Relaxed crystal structures

NaAlO2 (R-3m), relaxed in PBEsol:
{"group": "R-3m", "cell": {"a": 2.873, "c": 15.901}, "sites": [["Na", "3a", 0, 0, 0], ["Al", "3b", 0, 0, 0.5], ["O", "6c", 0, 0, 0.2299]]}

NaAlO2 (Pna21), relaxed in PBEsol:
{"group": "Pna2_1", "cell": {"a": 5.409, "b": 7.015, "c": 5.226}, "sites": [["Na", "4a", 0.4313, 0.1226, 0.495], ["Al", "4a", 0.0618, 0.1259, 0.0107], ["O", "4a", 0.3768, 0.1724, 0.9384], ["O", "4a", 0.0335, 0.0789, 0.342]]}

Na2TiO3 (C2/m), relaxed in r2SCAN:
{"group": "C2/m", "cell": {"a": 5.308, "b": 9.188, "c": 5.661, "beta": 108.78}, "sites": [["Ti", "4g", 0, 0.3321, 0], ["Na", "2a", 0, 0, 0], ["Na", "2d", 0.5, 0, 0.5], ["Na", "4h", 0, 0.1578, 0.5], ["O", "8j", 0.7426, 0.1886, 0.7967], ["O", "4i", 0.6932, 0, 0.2048]]}

NaBO2 (I-42d), relaxed in r2SCAN:
{"group": "I-42d", "cell": {"a": 4.604, "c": 6.367}, "sites": [["B", "4a", 0, 0, 0], ["Na", "4b", 0, 0, 0.5], ["O", "8d", 0.1121, 0.25, 0.125]]}

Na2SiO3 (C2/m), relaxed in r2SCAN:
{"group": "C2/m", "cell": {"a": 4.971, "b": 8.613, "c": 5.579, "beta": 107.91}, "sites": [["Si", "4g", 0, 0.3325, 0], ["Na", "2a", 0, 0, 0], ["Na", "2d", 0.5, 0, 0.5], ["Na", "4h", 0, 0.1555, 0.5], ["O", "8j", 0.741, 0.1934, 0.8102], ["O", "4i", 0.6788, 0, 0.1894]]}

NaAlO2 (Fd-3m), relaxed in r2SCAN:
{"group": "Fd-3m", "origin": 2, "cell": {"a": 8.38}, "sites": [["Na", "16c", 0, 0, 0], ["Al", "16d", 0.5, 0.5, 0.5], ["O", "32e", 0.267, 0.267, 0.267]]}
